Relaxed structures: P-421c Pd4S(100) on Fm-3m Cu(110)

2 cells of Pd4S(100) on 6 of Cu(110), with [010] along [1-10]; the film is strained by −1.7% and −4.4% in the plane and +3.6% along its normal. The learned potential PET-MAD placed the film on the substrate, for up to three pairs of terminations. DFT then relaxed up to 6 Å on each side of the interface, with the rest of the substrate held and the rest of the film rigid, and the same atoms of each slab alone.

The interface (60 Cu, 40 Pd and 10 S atoms), relaxed in r2SCAN+rVV10:
110
Lattice="5.0479 0 0 0 10.7081 0 0 0 38.4" pbc="T T F"
Cu 1.266 1.783 6.705
Cu 3.789 1.783 6.705
Cu 1.266 5.352 6.705
Cu 3.789 5.352 6.705
Cu 1.266 8.921 6.705
Cu 3.789 8.921 6.705
Cu 0.004 3.568 7.841
Cu 2.528 3.568 7.841
Cu 0.004 7.137 7.841
Cu 2.528 7.137 7.841
Cu 0.004 10.706 7.841
Cu 2.528 10.706 7.841
Cu 1.267 1.785 9.138
Cu 3.791 1.785 9.138
Cu 1.267 5.354 9.138
Cu 3.791 5.354 9.138
Cu 1.267 8.924 9.138
Cu 3.791 8.924 9.138
Cu 0.001 0 10.373
Cu 2.525 0 10.373
Cu 0.001 3.569 10.373
Cu 2.525 3.569 10.373
Cu 0.001 7.139 10.373
Cu 2.525 7.139 10.373
Cu 1.262 1.785 11.611
Cu 3.786 1.785 11.611
Cu 1.262 5.354 11.611
Cu 3.786 5.354 11.611
Cu 1.262 8.924 11.611
Cu 3.786 8.924 11.611
Cu 0 3.57 12.857
Cu 2.519 3.571 12.864
Cu 0.002 7.165 12.883
Cu 2.519 7.165 12.887
Cu 0 10.688 12.886
Cu 2.52 10.687 12.886
Cu 1.26 1.753 14.118
Cu 3.779 1.754 14.104
Cu 1.26 5.39 14.122
Cu 3.781 5.391 14.096
Cu 1.261 8.931 14.187
Cu 3.781 8.928 14.162
Cu 2.518 3.572 15.321
Cu 5.047 3.573 15.296
Cu 0.002 7.179 15.416
Cu 2.511 7.178 15.433
Cu 0.002 10.683 15.427
Cu 2.511 10.683 15.437
Cu 1.274 1.825 16.627
Cu 3.792 1.824 16.584
Cu 1.263 5.336 16.631
Cu 3.771 5.327 16.558
Cu 3.766 8.931 16.741
Cu 1.24 8.927 16.924
Cu 5.044 3.588 17.725
Cu 2.602 3.592 17.802
Cu 2.554 0.184 17.913
Cu 5.006 0.17 17.884
Cu 2.526 6.977 17.917
Cu 4.946 6.966 17.862
Pd 3.753 8.985 19.307
Pd 1.261 2.149 19.383
Pd 1.264 5.06 19.383
Pd 1.119 7.707 19.834
Pd 1.224 10.21 19.875
Pd 3.99 3.702 19.981
Pd 3.824 0.905 20.154
Pd 3.81 6.304 20.209
S 2.573 2.548 21.3
S 2.811 8.053 21.317
Pd 1.178 6.168 21.99
Pd 1.139 0.872 22.054
Pd 0.731 3.54 22.221
Pd 3.457 9.95 22.424
Pd 0.918 8.874 22.466
Pd 3.279 4.518 22.633
Pd 3.747 1.842 23.137
Pd 3.811 7.192 23.152
S 0.091 5.296 23.861
S 0.078 10.678 23.933
Pd 1.431 1.831 24.625
Pd 1.45 7.151 24.629
Pd 1.896 4.48 25.088
Pd 1.896 9.834 25.088
Pd 4.418 3.515 25.308
Pd 4.418 8.869 25.308
Pd 3.972 0.838 25.778
Pd 3.972 6.192 25.778
S 2.611 2.645 26.524
S 2.611 7.999 26.524
Pd 1.229 0.827 27.274
Pd 1.229 6.181 27.274
Pd 0.815 3.483 27.757
Pd 0.815 8.837 27.757
Pd 3.34 4.492 27.928
Pd 3.34 9.846 27.928
Pd 3.709 1.812 28.421
Pd 3.709 7.166 28.421
S 0.115 5.308 29.171
S 0.115 10.662 29.171
Pd 1.363 1.745 30.047
Pd 1.363 7.099 30.047
Pd 1.884 4.437 30.431
Pd 1.884 9.791 30.431
Pd 4.41 3.554 30.611
Pd 4.41 8.908 30.611
Pd 3.895 0.859 30.991
Pd 3.895 6.213 30.991
S 2.646 2.648 31.745
S 2.646 8.002 31.745

The strained slab of P-421c Pd4S(100) alone (40 Pd and 10 S atoms), relaxed in r2SCAN+rVV10:
50
Lattice="5.0479 0 0 0 10.7081 0 0 0 25.6" pbc="T T F"
Pd 1.002 1.913 6.533
Pd 1.002 7.268 6.533
Pd 1.591 4.684 7.263
Pd 1.592 10.037 7.262
Pd 3.661 1.07 7.46
Pd 3.662 6.424 7.46
Pd 4.188 3.789 7.693
Pd 4.188 9.144 7.693
S 2.256 2.683 8.194
S 2.257 8.037 8.194
Pd 0.775 1.095 9.206
Pd 0.776 6.449 9.206
Pd 0.89 3.748 9.856
Pd 0.89 9.103 9.856
Pd 3.239 5.235 9.989
Pd 3.239 10.589 9.989
Pd 3.465 2.543 10.204
Pd 3.465 7.897 10.204
S 0.075 0.073 11.241
S 0.074 5.427 11.24
Pd 1.43 1.838 11.897
Pd 1.43 7.192 11.897
Pd 1.903 4.522 12.383
Pd 1.903 9.876 12.383
Pd 4.425 3.556 12.603
Pd 4.425 8.91 12.603
Pd 3.979 0.879 13.073
Pd 3.979 6.233 13.073
S 2.618 2.687 13.819
S 2.618 8.041 13.819
Pd 1.236 0.868 14.569
Pd 1.236 6.223 14.569
Pd 0.822 3.525 15.052
Pd 0.822 8.879 15.052
Pd 3.346 4.533 15.223
Pd 3.346 9.887 15.223
Pd 3.716 1.854 15.716
Pd 3.716 7.208 15.716
S 0.121 5.349 16.466
S 0.121 10.703 16.466
Pd 1.37 1.787 17.342
Pd 1.37 7.141 17.342
Pd 1.891 4.479 17.727
Pd 1.891 9.833 17.727
Pd 4.417 3.595 17.906
Pd 4.417 8.949 17.906
Pd 3.902 0.901 18.287
Pd 3.902 6.255 18.287
S 2.653 2.69 19.04
S 2.653 8.044 19.04

The interface (60 Cu, 40 Pd and 10 S atoms), relaxed in r2SCAN+rVV10:
110
Lattice="5.0479 0 0 0 10.7081 0 0 0 38.4" pbc="T T F"
Cu 1.266 1.783 6.755
Cu 3.789 1.783 6.755
Cu 1.266 5.352 6.755
Cu 3.789 5.352 6.755
Cu 1.266 8.921 6.755
Cu 3.789 8.921 6.755
Cu 0.004 3.568 7.89
Cu 2.528 3.568 7.89
Cu 0.004 7.137 7.89
Cu 2.528 7.137 7.89
Cu 0.004 10.706 7.89
Cu 2.528 10.706 7.89
Cu 1.267 1.785 9.188
Cu 3.791 1.785 9.188
Cu 1.267 5.354 9.188
Cu 3.791 5.354 9.188
Cu 1.267 8.924 9.188
Cu 3.791 8.924 9.188
Cu 0.001 0 10.423
Cu 2.525 0 10.423
Cu 0.001 3.569 10.423
Cu 2.525 3.569 10.423
Cu 0.001 7.139 10.423
Cu 2.525 7.139 10.423
Cu 1.262 1.785 11.661
Cu 3.786 1.785 11.661
Cu 1.262 5.354 11.661
Cu 3.786 5.354 11.661
Cu 1.262 8.924 11.661
Cu 3.786 8.924 11.661
Cu 2.523 0.002 12.921
Cu 5.047 0 12.913
Cu 0 3.582 12.926
Cu 2.521 3.579 12.933
Cu 2.523 7.126 12.934
Cu 5.047 7.125 12.923
Cu 1.26 1.804 14.168
Cu 3.784 1.807 14.152
Cu 3.782 5.346 14.193
Cu 1.261 5.352 14.194
Cu 1.262 8.905 14.161
Cu 3.776 8.907 14.156
Cu 2.526 0.016 15.401
Cu 5.039 -0.001 15.378
Cu 0.007 3.585 15.445
Cu 5.04 7.123 15.429
Cu 2.522 3.58 15.482
Cu 2.524 7.103 15.476
Cu 3.799 1.811 16.648
Cu 1.284 8.93 16.637
Cu 1.253 1.786 16.676
Cu 1.278 5.332 16.747
Cu 3.777 5.319 16.747
Cu 3.748 8.924 16.66
Cu 4.993 10.664 17.785
Cu 2.605 0.121 17.854
Cu 0.004 7.28 17.878
Cu 5.038 3.432 17.979
Cu 2.57 7.147 18.004
Cu 2.487 3.433 18.073
S 4.487 5.309 19.039
Pd 1.484 9.131 19.215
Pd 1.073 1.514 19.357
Pd 1.038 6.661 20.084
S 4.825 10.332 20.079
Pd 3.697 2.741 20.312
Pd 1.122 3.983 20.363
Pd 3.783 8.232 20.458
Pd 2.858 0.142 20.983
Pd 3.409 5.504 21.035
S 1.942 2.228 21.751
S 2.08 7.446 21.933
Pd 0.443 0.26 22.306
Pd 0.652 5.646 22.599
Pd 0.097 2.939 22.933
Pd 0.161 8.351 22.955
Pd 2.654 3.919 23.205
Pd 2.681 9.275 23.238
Pd 3.076 1.24 23.64
Pd 3.19 6.568 23.727
S 4.495 4.723 24.439
S 4.481 10.168 24.436
Pd 0.79 1.249 25.18
Pd 0.79 6.604 25.18
Pd 1.241 3.926 25.659
Pd 1.241 9.28 25.659
Pd 3.763 2.961 25.879
Pd 3.763 8.315 25.879
Pd 3.317 0.283 26.35
Pd 3.317 5.637 26.35
S 1.938 2.024 27.019
S 1.938 7.378 27.019
Pd 0.227 4.861 28.083
Pd 0.227 10.215 28.083
Pd 0.022 2.17 28.207
Pd 0.022 7.524 28.207
Pd 2.702 3.689 28.404
Pd 2.702 9.043 28.404
Pd 2.61 0.982 29.026
Pd 2.61 6.336 29.026
S 4.102 4.686 30.091
S 4.102 10.04 30.091
Pd 1 3.613 30.595
Pd 1 8.967 30.595
Pd 0.432 1.005 30.752
Pd 0.432 6.359 30.752
Pd 3.415 2.697 31.019
Pd 3.415 8.051 31.019
Pd 2.801 0.157 31.7
Pd 2.801 5.511 31.7

The strained slab of P-421c Pd4S(100) alone (40 Pd and 10 S atoms), relaxed in r2SCAN+rVV10:
50
Lattice="5.0479 0 0 0 10.7081 0 0 0 25.6" pbc="T T F"
S 4.499 4.774 6.578
S 4.499 10.128 6.578
Pd 0.728 1.21 7.268
Pd 0.728 6.564 7.267
Pd 1.24 3.878 7.714
Pd 1.24 9.232 7.714
Pd 3.788 2.99 7.922
Pd 3.788 8.344 7.922
Pd 3.277 0.3 8.317
Pd 3.277 5.654 8.317
S 1.979 2.096 9.089
S 1.979 7.45 9.089
Pd 0.583 0.27 9.891
Pd 0.583 5.623 9.89
Pd 0.167 2.93 10.373
Pd 0.167 8.284 10.373
Pd 2.687 3.915 10.532
Pd 2.687 9.269 10.532
Pd 3.119 1.234 11.037
Pd 3.119 6.588 11.036
S 4.486 4.766 11.77
S 4.486 10.12 11.77
Pd 0.795 1.242 12.525
Pd 0.795 6.597 12.525
Pd 1.246 3.919 13.004
Pd 1.246 9.273 13.004
Pd 3.768 2.954 13.223
Pd 3.768 8.308 13.223
Pd 3.322 0.276 13.694
Pd 3.322 5.63 13.694
S 1.944 2.017 14.364
S 1.944 7.372 14.364
Pd 0.232 4.854 15.427
Pd 0.232 10.208 15.427
Pd 0.028 2.163 15.552
Pd 0.028 7.517 15.552
Pd 2.707 3.682 15.748
Pd 2.707 9.036 15.748
Pd 2.615 0.975 16.371
Pd 2.615 6.329 16.371
S 4.108 4.679 17.435
S 4.108 10.033 17.435
Pd 1.006 3.606 17.94
Pd 1.006 8.96 17.94
Pd 0.438 0.998 18.097
Pd 0.438 6.352 18.097
Pd 3.42 2.69 18.363
Pd 3.42 8.044 18.363
Pd 2.807 0.15 19.045
Pd 2.807 5.504 19.045
